Relaxed structures from a DFT study of an O vacancy near the interface of Al2O3 on cation-terminated In0.5Ga0.5As(001)

They can include metastable forms and reference structures, such as a clean host or a free molecule. Learned potentials proposed many of the starting structures, and made any amorphous part.

A periodic cell (Al58As48Ga28H2In28O97), relaxed in r2SCAN:
261
Lattice="11.849 0 0 0 11.7451 0 0.4268 0.5867 31.418" pbc="T T T"
In 6.541 5.632 0.023
In 0.472 0.11 0.066
Ga 9.103 3.132 0.093
O 7.871 10.57 0.104
Ga 2.682 3.306 0.249
In 11.417 6.637 0.26
In 6.143 0.052 0.448
Ga 8.978 9.279 0.846
Ga 2.914 9.172 0.875
As 4.397 4.746 1.518
As 10.271 4.72 1.649
As 7.659 1.806 1.652
As 1.693 1.667 1.832
As 1.548 7.467 1.831
As 7.549 7.47 1.753
As 10.555 10.778 1.883
As 4.437 10.634 2.013
In 0.065 3.23 3.117
In 5.94 3.27 3.076
Ga 9.034 0.37 3.226
Ga 3.115 6.085 3.191
Ga 8.903 6.076 3.246
In 6.017 8.969 3.29
In 0.094 9.119 3.323
Ga 3.023 0.354 3.402
As 1.705 4.639 4.639
As 7.654 10.546 4.63
As 4.48 1.805 4.723
As 10.327 1.847 4.712
As 7.538 4.631 4.694
As 4.35 7.595 4.733
As 10.312 7.575 4.682
As 1.701 10.551 4.797
In 6.055 0.252 6.139
In 0.114 6.132 6.124
Ga 8.976 9.079 6.138
In 11.906 0.319 6.166
Ga 3.058 3.224 6.164
Ga 8.94 3.232 6.186
In 5.995 6.141 6.172
Ga 3.045 9.085 6.232
As 7.611 1.734 7.649
As 1.689 1.762 7.633
As 4.403 4.68 7.648
As 10.342 4.69 7.621
As 7.601 7.634 7.621
As 4.439 10.562 7.642
As 10.325 10.553 7.617
As 1.67 7.605 7.65
Ga 3.054 0.285 9.09
Ga 8.979 0.266 9.104
In 6.011 3.214 9.11
In 11.928 3.216 9.11
Ga 3.045 6.144 9.101
Ga 8.985 6.167 9.074
In 6.009 9.085 9.123
In 11.91 9.086 9.099
As 1.665 10.565 10.546
As 4.41 1.749 10.572
As 10.347 1.726 10.581
As 1.664 4.713 10.569
As 7.625 4.708 10.553
As 4.42 7.582 10.576
As 10.34 7.598 10.582
As 7.619 10.548 10.58
In 6.053 0.315 12.035
Ga 3.033 3.241 11.998
Ga 8.993 3.242 12.012
Ga 3.007 9.054 11.97
Ga 8.964 9.052 12.034
In 11.94 0.263 12.078
In 6.05 6.154 12.078
In 11.941 6.157 12.095
As 4.399 10.516 13.359
As 1.659 1.833 13.485
As 7.635 1.827 13.496
As 4.416 4.667 13.49
As 10.316 10.495 13.502
As 10.361 4.652 13.554
As 7.655 7.601 13.582
As 1.671 7.662 13.556
Ga 3.078 0.286 14.746
Ga 8.997 0.307 14.893
Ga 3.06 6.138 14.935
In 5.99 9.152 14.902
In 5.972 3.208 15.014
In 11.939 3.23 15.112
Ga 9.019 6.079 15.069
In 11.809 9.007 15.074
As 1.614 10.719 16.206
As 4.506 1.477 16.332
As 7.47 10.776 16.31
As 4.504 7.579 16.388
As 10.376 1.593 16.501
As 7.647 4.558 16.532
As 1.779 4.727 16.49
As 10.382 7.451 16.688
Ga 2.904 9.073 17.41
Ga 8.766 9.13 17.511
Ga 3.086 2.926 17.623
In 6.428 6.465 17.801
In 0.439 0.497 18.022
Ga 8.887 2.838 18.003
O 1.531 8.02 18.152
In 6.102 0.406 18.281
In 0.499 6.206 18.304
O 7.396 8.177 18.412
O 1.635 2.143 18.576
O 7.867 1.513 18.926
O 4.361 3.343 18.935
H 9.658 3.725 19.017
O 2.822 10.044 19.087
O 8.764 10.185 19.133
O 3.401 6.031 19.497
O 4.358 0.714 19.596
Al 1.365 9 19.591
O 5.748 10.26 19.676
O 0.751 4.647 19.763
Al 4.612 4.85 19.779
O 6.103 5.844 19.795
Al 7.245 9.314 19.782
O 11.51 9.351 19.829
O 11.691 11.777 19.956
Al 1.18 2.977 20.062
Al 10.213 10.663 20.132
Al 4.065 10.799 20.138
O 11.82 6.982 20.475
Al 4.405 2.26 20.57
Al 8.045 1.494 20.747
O 11.499 2.521 20.813
O 6.306 2.221 20.899
O 2.307 8.329 20.936
Al 3.134 6.82 20.983
O 9.61 0.516 21.112
O 2.632 2.944 21.076
O 7.229 8.231 21.223
Al 0.491 5.533 21.251
Al 11.03 8.362 21.338
O 4.787 4.041 21.369
Al 6.235 6.73 21.363
O 9.618 9.574 21.433
O 8.599 3.118 21.498
Al 11.463 0.865 21.625
O 3.24 10.626 21.794
Al 10.33 3.303 21.936
Al 6.743 3.713 21.91
O 7.38 11.941 21.916
O 2.161 5.671 21.986
O 4.583 6.936 21.979
O 4.335 1.216 22.169
O 10.988 4.928 22.231
O 1.29 0.93 22.382
Al 3.106 4.086 22.426
O 6.962 5.463 22.372
O 9.932 7.416 22.48
Al 8.526 8.578 22.538
O 0.391 9.075 22.496
Al 2.211 9.252 22.459
Al 6.018 1.107 22.6
Al 9.018 11.502 22.803
Al 2.912 12.108 22.818
O 10.905 11.462 23.023
O 11.05 2.335 23.242
O 6.553 2.713 23.356
Al 10.309 6.046 23.492
O 1.643 3.75 23.597
O 2.919 8.1 23.633
O 4.194 4.747 23.694
O 8.583 9.995 23.694
Al 1.082 2.065 23.786
Al 3.841 6.556 23.795
Al 11.869 10.245 23.784
O 8.872 1.184 23.943
O 7.662 7.716 23.889
Al 7.282 6.022 24.067
O 1.851 10.341 24.058
O 8.978 5.208 24.259
O 6.195 0.477 24.37
O 2.832 1.289 24.358
O 11.797 6.362 24.431
Al 7.364 1.788 24.594
Al 1.218 5.104 24.723
O 5.329 6.812 24.707
Al 10.348 1.696 24.885
Al 2.443 8.981 25.098
O 12.124 1.454 25.227
Al 5.068 4.632 25.239
O 6.824 4.783 25.25
O 2.663 5.939 25.246
Al 8.248 8.988 25.177
O 11.105 9.561 25.204
O 6.38 9.562 25.407
O 9.556 7.604 25.573
Al 8.557 4.147 25.709
Al 11.456 7.764 25.703
O 10.262 3.363 25.779
Al 6.104 11.239 25.843
Al 3.725 1.458 25.881
Al 5.432 8.156 25.875
O 4.66 3.013 25.965
O 7.855 2.518 26.067
O 1.285 8.313 26.22
O 3.763 8.733 26.224
O 9.787 0.504 26.268
O 1.065 4.29 26.303
O 4.603 11.801 26.543
Al 10.393 10.537 26.63
Al 0.776 1.062 26.836
O 4.547 5.344 26.899
Al 2.645 5.091 27.017
O 11.179 6.539 27.045
Al 9.417 6.65 27.049
O 2.428 1.489 27.122
Al 11.441 3.671 27.091
O 6.538 7.435 27.093
O 12.152 11.178 27.051
O 6.992 12.02 27.205
O 8.74 5.048 27.25
Al 8.487 1.282 27.369
Al 2.623 8.079 27.603
Al 4.881 3.646 27.737
O 11.574 2.067 27.866
O 1.939 6.435 27.977
Al 7.59 8.785 28.008
Al 5.581 6.313 28.145
O 3.13 3.798 28.215
O 10.823 9.457 28.152
O 4.157 7.533 28.449
O 6.029 9.696 28.441
Al 5.427 12.076 28.351
O 4.938 2.071 28.464
O 8.813 2.677 28.529
O 6.275 4.605 28.486
Al 12.134 6.197 28.454
O 8.872 7.445 28.46
Al 12.228 10.402 28.609
Al 8.027 4.228 28.719
O 11.771 4.488 28.694
O 1.969 9.511 28.694
Al 3.107 1.941 28.763
O 9.254 12.068 28.827
O 3.721 11.887 29.146
Al 10.592 1.402 29.231
Al 9.991 8.488 29.421
Al 5.187 8.551 29.449
O 8.44 9.51 29.44
O 11.456 7.211 29.657
O 11.768 11.755 29.711
O 6.202 7.113 29.751
Al 3.029 10.463 29.773
Al 8.081 11.158 29.759
O 6.524 12.017 29.823
O 1.735 2.116 29.915
Al 0.661 3.528 30.024
O 8.341 4.752 30.435
O 10.912 2.668 30.57
O 4.181 9.373 30.605
H 4.144 3.233 30.699
O 1.512 4.641 31.069
O 10.443 8.83 31.143
O 2.141 10.774 31.257

A periodic cell (Al58As48Ga28H2In28O97, charge +2), relaxed in r2SCAN:
261
Lattice="11.849 0 0 0 11.7451 0 0.4268 0.5867 31.418" pbc="T T T"
O 7.833 10.508 0.05
In 0.433 0.17 0.135
Ga 9.053 3.13 0.117
In 6.558 5.622 0.115
Ga 2.623 3.374 0.224
In 11.414 6.614 0.207
In 6.133 0.009 0.461
Ga 8.981 9.288 0.847
Ga 2.801 9.208 0.995
As 4.362 4.766 1.499
As 7.624 1.79 1.649
As 10.241 4.734 1.628
As 1.684 1.739 1.832
As 7.551 7.498 1.772
As 1.468 7.456 1.866
As 10.522 10.801 1.894
As 4.404 10.649 2.033
In 5.911 3.275 3.074
In 11.88 3.262 3.136
Ga 9.004 0.384 3.249
Ga 3.087 6.1 3.204
Ga 8.895 6.088 3.26
In 5.994 8.986 3.311
Ga 3.007 0.395 3.408
In 11.89 9.132 3.356
As 1.69 4.65 4.644
As 7.639 10.554 4.638
As 4.466 1.824 4.729
As 10.31 1.856 4.711
As 7.523 4.633 4.677
As 4.334 7.597 4.73
As 10.286 7.578 4.703
As 1.686 10.571 4.778
In 6.043 0.264 6.145
In 0.107 6.145 6.138
In 11.896 0.328 6.168
Ga 3.044 3.237 6.173
Ga 8.926 3.24 6.186
In 5.986 6.142 6.17
Ga 3.031 9.1 6.223
Ga 8.955 9.085 6.155
As 7.608 1.739 7.644
As 1.684 1.764 7.627
As 4.4 4.683 7.643
As 10.335 4.691 7.612
As 1.67 7.616 7.644
As 7.587 7.632 7.619
As 4.431 10.565 7.631
As 10.321 10.555 7.609
Ga 3.052 0.285 9.081
Ga 8.979 0.266 9.097
In 6.009 3.217 9.106
In 11.925 3.219 9.102
Ga 3.047 6.149 9.093
Ga 8.983 6.167 9.066
In 6.003 9.088 9.116
In 11.909 9.092 9.093
As 7.632 4.705 10.541
As 1.673 10.562 10.535
As 4.415 1.742 10.558
As 10.354 1.72 10.568
As 1.672 4.708 10.553
As 4.427 7.578 10.566
As 10.346 7.593 10.566
As 7.625 10.541 10.565
In 6.062 0.309 12.015
Ga 3.043 3.233 11.979
Ga 9.004 3.236 11.991
Ga 3.018 9.05 11.953
Ga 8.974 9.046 12.016
In 11.951 0.26 12.06
In 6.063 6.152 12.063
In 11.951 6.153 12.071
As 4.418 10.504 13.342
As 1.679 1.819 13.469
As 7.652 1.815 13.472
As 10.38 4.639 13.528
As 4.434 4.654 13.467
As 1.689 7.649 13.533
As 10.333 10.487 13.483
As 7.676 7.589 13.568
Ga 3.098 12.013 14.723
Ga 9.018 0.301 14.864
Ga 3.083 6.126 14.902
In 6.012 9.141 14.877
In 5.996 3.197 14.981
Ga 9.045 6.06 15.039
In 11.834 8.996 15.037
In 11.957 3.217 15.079
As 1.647 10.689 16.189
As 4.53 1.469 16.306
As 7.5 10.763 16.285
As 4.531 7.554 16.358
As 10.399 1.585 16.477
As 7.679 4.529 16.506
As 1.812 4.7 16.457
As 10.421 7.427 16.654
Ga 2.943 9.046 17.384
Ga 8.804 9.1 17.447
Ga 3.118 2.912 17.597
In 6.452 6.429 17.755
In 0.474 0.493 17.964
Ga 8.917 2.83 17.975
In 6.125 0.403 18.228
In 0.535 6.179 18.244
O 1.595 7.978 18.158
O 7.413 8.155 18.334
O 1.678 2.118 18.568
O 7.89 1.502 18.91
O 4.382 3.326 18.939
H 9.675 3.694 19.022
O 2.874 10.015 19.081
O 8.814 10.133 19.104
O 3.439 6.017 19.517
O 4.399 0.698 19.604
Al 1.445 8.968 19.583
O 0.782 4.628 19.745
Al 7.263 9.288 19.688
O 5.778 10.238 19.657
Al 4.65 4.836 19.764
O 6.145 5.819 19.782
O 11.598 9.339 19.833
O 11.71 11.766 19.911
Al 1.221 2.962 20.038
Al 10.268 10.627 20.068
Al 4.108 10.781 20.118
Al 4.424 2.253 20.544
O 11.871 6.968 20.49
Al 8.071 1.491 20.713
O 11.55 2.495 20.817
O 6.331 2.22 20.894
Al 3.188 6.805 20.998
O 2.371 8.32 20.962
O 9.647 0.509 21.103
O 2.657 2.935 21.08
O 7.292 8.206 21.136
Al 0.542 5.511 21.224
Al 6.288 6.71 21.332
Al 11.12 8.359 21.324
O 4.814 4.044 21.377
O 9.711 9.575 21.413
O 8.631 3.104 21.508
Al 11.501 0.82 21.567
O 3.284 10.632 21.807
Al 10.369 3.265 21.909
Al 6.765 3.702 21.896
O 7.409 11.95 21.903
O 2.196 5.665 22.006
O 4.644 6.927 22.003
O 4.356 1.244 22.175
O 11.03 4.897 22.231
O 1.3 0.903 22.383
Al 3.153 4.083 22.416
O 7.013 5.444 22.368
Al 8.588 8.568 22.399
O 9.993 7.426 22.481
O 0.462 9.05 22.516
Al 2.284 9.25 22.474
Al 6.041 1.111 22.563
Al 9.046 11.515 22.75
Al 2.943 12.128 22.795
O 10.927 11.446 23.04
O 11.068 2.346 23.262
O 6.569 2.702 23.351
Al 10.35 6.022 23.434
O 1.68 3.729 23.596
O 8.546 10.001 23.607
O 4.234 4.764 23.717
O 7.662 7.697 23.719
O 3.036 8.151 23.684
Al 1.08 2.049 23.775
Al 3.929 6.581 23.814
Al 11.916 10.229 23.762
O 8.892 1.15 23.942
Al 7.264 6.026 24.058
O 1.877 10.339 24.102
O 2.837 1.27 24.362
O 9.026 5.413 24.411
O 11.804 6.409 24.43
O 6.213 12.194 24.375
Al 7.385 1.767 24.57
Al 1.239 5.1 24.669
O 5.417 6.89 24.738
Al 10.357 1.667 24.858
Al 7.969 8.973 24.89
Al 2.563 9.039 25.138
O 12.124 1.43 25.235
Al 5.095 4.53 25.235
O 6.837 4.745 25.208
O 2.651 5.961 25.224
O 11.114 9.47 25.182
O 6.419 9.568 25.537
Al 8.552 4.163 25.747
Al 11.68 7.779 25.677
O 10.226 3.335 25.766
Al 3.714 1.439 25.888
Al 6.092 11.28 25.879
O 7.865 2.486 26.047
O 4.687 2.959 25.983
Al 5.457 8.135 26.013
O 8.907 8.23 26.126
O 1.376 8.385 26.245
O 1.005 4.318 26.261
O 3.813 8.719 26.347
O 9.787 12.094 26.258
Al 10.659 10.556 26.595
O 4.584 11.786 26.576
Al 0.808 1.078 26.844
O 4.528 5.321 26.851
O 10.988 6.746 26.949
Al 2.602 5.099 26.98
O 2.438 1.526 27.132
Al 11.407 3.639 27.062
Al 9.2 6.816 27.109
O 0.453 11.157 27.063
O 8.668 5.131 27.249
O 6.493 7.348 27.227
O 7.002 11.971 27.244
Al 8.475 1.291 27.392
Al 4.839 3.635 27.748
Al 2.601 8.067 27.674
O 11.539 2.04 27.839
O 1.823 6.442 27.884
O 10.81 9.521 28.105
O 3.092 3.828 28.187
Al 5.464 6.244 28.185
Al 12.003 6.241 28.341
Al 5.369 12.095 28.399
O 4.894 2.079 28.494
O 8.714 2.732 28.474
O 6.198 4.616 28.542
O 11.672 4.53 28.621
O 4.053 7.379 28.596
Al 7.313 8.373 28.588
O 5.898 9.551 28.585
Al 7.981 4.278 28.739
O 8.834 7.3 28.73
Al 0.402 10.399 28.665
Al 3.062 1.975 28.8
O 1.969 9.492 28.763
O 9.245 12.132 28.856
O 3.665 11.899 29.18
Al 10.638 1.376 29.268
O 8.436 9.544 29.283
Al 9.995 8.519 29.407
O 11.482 7.297 29.578
Al 4.987 8.482 29.596
Al 8.051 11.168 29.713
O 11.784 11.752 29.722
O 6.275 7.228 29.777
O 6.484 11.997 29.817
O 1.653 2.168 29.884
Al 2.985 10.495 29.867
Al 0.594 3.593 30
O 10.875 2.698 30.538
O 8.288 4.757 30.458
H 4.039 3.288 30.63
O 4.05 9.35 30.722
O 1.457 4.722 31.009
O 10.438 8.87 31.103
O 2.078 10.825 31.321

A periodic cell (Al58As48Ga28H2In28O97, charge +1, net moment 1 μB), relaxed in r2SCAN:
261
Lattice="11.849 0 0 0 11.7451 0 0.4268 0.5867 31.418" pbc="T T T"
In 0.386 0.182 0.096
Ga 9.104 3.121 0.122
In 6.638 5.484 0.144
O 7.844 10.533 0.055
In 11.388 6.611 0.241
Ga 2.612 3.45 0.298
In 6.138 0.024 0.457
Ga 8.964 9.292 0.883
Ga 2.769 9.221 0.998
As 4.23 4.928 1.546
As 7.587 1.842 1.651
As 10.202 4.755 1.666
As 1.628 1.751 1.82
As 7.476 7.573 1.781
As 1.402 7.51 1.904
As 10.485 10.849 1.897
As 4.372 10.682 2.021
In 5.825 3.379 3.004
In 11.851 3.285 3.15
Ga 8.943 0.416 3.248
Ga 2.963 6.122 3.271
Ga 8.822 6.161 3.252
In 5.965 9.039 3.332
Ga 2.967 0.433 3.393
In 11.835 9.194 3.37
As 4.428 1.884 4.704
As 10.262 1.885 4.716
As 1.598 4.676 4.721
As 7.468 4.669 4.663
As 4.278 7.646 4.741
As 10.237 7.625 4.717
As 7.588 10.61 4.679
As 1.657 10.61 4.79
In 5.988 0.335 6.144
In 11.857 0.366 6.163
Ga 3.006 3.263 6.181
Ga 8.873 3.279 6.174
In 5.937 6.181 6.154
In 11.879 6.192 6.172
Ga 2.999 9.137 6.234
Ga 8.909 9.126 6.165
As 1.649 1.789 7.641
As 4.367 4.716 7.649
As 10.272 4.722 7.634
As 7.545 7.657 7.627
As 4.396 10.612 7.641
As 10.289 10.591 7.62
As 7.568 1.781 7.658
As 1.632 7.651 7.659
Ga 3.017 0.316 9.091
Ga 8.946 0.302 9.094
In 5.977 3.26 9.112
In 11.888 3.254 9.095
Ga 3.013 6.18 9.093
Ga 8.932 6.198 9.08
In 5.969 9.126 9.109
In 11.877 9.128 9.099
As 4.388 1.773 10.566
As 10.327 1.751 10.573
As 1.643 4.733 10.558
As 7.598 4.733 10.567
As 4.4 7.609 10.569
As 10.315 7.622 10.572
As 1.645 10.588 10.552
As 7.599 10.567 10.57
In 6.039 0.337 12.012
Ga 3.017 3.26 11.98
Ga 8.982 3.261 11.996
Ga 2.995 9.073 11.956
Ga 8.95 9.074 12.019
In 11.923 0.29 12.062
In 6.031 6.188 12.069
In 11.924 6.181 12.068
As 4.401 10.525 13.345
As 1.661 1.838 13.476
As 7.636 1.833 13.477
As 4.411 4.677 13.473
As 10.365 4.661 13.535
As 1.671 7.666 13.537
As 10.313 10.51 13.491
As 7.66 7.611 13.577
Ga 3.082 0.287 14.725
Ga 9.006 0.326 14.871
Ga 3.065 6.146 14.906
In 5.998 9.165 14.878
In 5.981 3.218 14.975
Ga 9.03 6.078 15.042
In 11.82 9.016 15.035
In 11.947 3.239 15.081
As 1.637 10.702 16.195
As 4.529 1.479 16.301
As 7.498 10.775 16.292
As 4.523 7.572 16.355
As 10.397 1.604 16.484
As 7.666 4.541 16.508
As 1.808 4.712 16.465
As 10.419 7.438 16.655
Ga 2.937 9.058 17.382
Ga 8.807 9.11 17.446
Ga 3.123 2.92 17.594
In 6.44 6.443 17.753
In 0.469 0.503 17.972
Ga 8.915 2.848 17.977
In 6.131 0.413 18.224
O 1.601 7.98 18.163
In 0.531 6.187 18.251
O 7.414 8.164 18.326
O 1.691 2.118 18.566
O 7.906 1.502 18.907
O 4.392 3.323 18.938
H 9.665 3.722 19.023
O 2.88 10.017 19.085
O 8.827 10.132 19.109
O 3.46 6.015 19.521
O 4.408 0.694 19.598
Al 1.458 8.965 19.592
O 0.806 4.626 19.745
Al 7.272 9.289 19.687
O 5.786 10.232 19.663
Al 4.668 4.83 19.766
O 6.159 5.816 19.779
O 11.61 9.332 19.839
O 11.728 11.759 19.921
Al 1.239 2.96 20.037
Al 10.284 10.625 20.075
Al 4.12 10.776 20.119
Al 4.438 2.246 20.543
O 11.888 6.962 20.494
Al 8.09 1.477 20.71
O 11.563 2.489 20.797
O 6.348 2.205 20.887
Al 3.211 6.8 21.004
O 2.389 8.311 20.966
O 9.664 0.498 21.104
O 2.672 2.928 21.083
O 7.311 8.196 21.124
Al 0.567 5.505 21.225
Al 6.307 6.701 21.333
Al 11.137 8.354 21.329
O 4.832 4.029 21.374
O 9.724 9.571 21.418
O 8.649 3.09 21.503
Al 11.514 0.823 21.583
O 3.306 10.617 21.809
Al 10.387 3.257 21.896
Al 6.781 3.682 21.893
O 7.425 11.926 21.887
O 2.218 5.658 22.007
O 4.666 6.918 22.008
O 4.376 1.227 22.164
O 11.055 4.885 22.225
O 1.324 0.887 22.377
Al 3.171 4.074 22.421
O 7.029 5.422 22.354
Al 8.6 8.553 22.391
O 10.01 7.416 22.476
O 0.48 9.041 22.519
Al 2.303 9.237 22.483
Al 6.061 1.088 22.554
Al 9.06 11.488 22.747
Al 2.965 12.114 22.791
O 10.94 11.427 23.046
O 11.094 2.304 23.226
O 6.59 2.675 23.344
Al 10.377 6.012 23.427
O 1.695 3.72 23.596
O 8.553 9.976 23.608
O 4.256 4.748 23.717
O 7.657 7.672 23.688
O 3.053 8.134 23.688
Al 1.115 2.032 23.773
Al 3.946 6.564 23.827
Al 11.938 10.217 23.771
O 8.903 1.133 23.931
Al 7.291 5.998 24.044
O 1.901 10.323 24.105
O 2.864 1.266 24.351
O 9.046 5.377 24.368
O 11.822 6.394 24.434
O 6.229 12.162 24.356
Al 7.394 1.741 24.571
Al 1.261 5.086 24.685
Al 10.387 1.632 24.83
O 5.432 6.856 24.756
Al 7.984 8.927 24.881
Al 2.58 9.018 25.148
O 12.151 1.39 25.216
Al 5.12 4.531 25.244
O 6.868 4.717 25.19
O 2.68 5.942 25.233
O 11.139 9.458 25.186
O 6.441 9.525 25.54
O 10.264 3.306 25.713
Al 8.59 4.129 25.702
Al 11.683 7.762 25.694
Al 3.739 1.428 25.882
Al 6.097 11.24 25.856
O 7.889 2.458 26.048
O 4.722 2.943 25.97
Al 5.473 8.098 26.043
O 8.969 8.138 26.047
O 1.391 8.358 26.245
O 9.812 12.059 26.224
O 1.031 4.296 26.264
O 3.829 8.699 26.353
O 4.593 11.755 26.549
Al 10.692 10.536 26.602
Al 0.829 1.063 26.84
O 4.567 5.299 26.868
Al 11.415 3.627 27.05
Al 2.631 5.08 27.001
O 11.021 6.718 26.966
O 2.461 1.513 27.117
Al 9.231 6.777 27.106
O 0.474 11.141 27.07
O 8.743 5.074 27.207
O 6.534 7.315 27.23
O 7.013 11.935 27.206
Al 8.514 1.203 27.342
Al 4.888 3.602 27.741
Al 2.614 8.046 27.689
O 11.562 2.029 27.81
O 1.837 6.42 27.896
O 10.812 9.508 28.112
O 3.137 3.803 28.184
Al 5.527 6.202 28.216
O 8.927 2.642 28.412
Al 12.019 6.22 28.375
Al 5.379 12.053 28.391
O 4.916 2.041 28.478
O 6.297 4.544 28.489
O 11.69 4.505 28.615
O 4.073 7.345 28.589
Al 7.314 8.322 28.631
O 5.897 9.509 28.609
Al 8.102 4.181 28.68
O 8.855 7.282 28.71
Al 0.392 10.409 28.69
Al 3.084 1.957 28.793
O 1.962 9.476 28.763
O 9.238 12.048 28.812
Al 10.544 1.44 29.209
O 3.68 11.866 29.159
O 8.428 9.498 29.325
Al 10 8.5 29.426
O 11.488 7.288 29.599
Al 4.989 8.432 29.627
Al 8.055 11.131 29.726
O 11.74 11.783 29.697
O 6.282 7.173 29.771
O 6.497 11.978 29.802
O 1.683 2.158 29.869
Al 2.989 10.473 29.862
Al 0.615 3.572 30
O 8.503 4.657 30.319
O 10.91 2.668 30.549
H 4.031 3.355 30.699
O 4.03 9.317 30.73
O 1.434 4.731 31.006
O 10.423 8.866 31.125
O 2.061 10.836 31.294
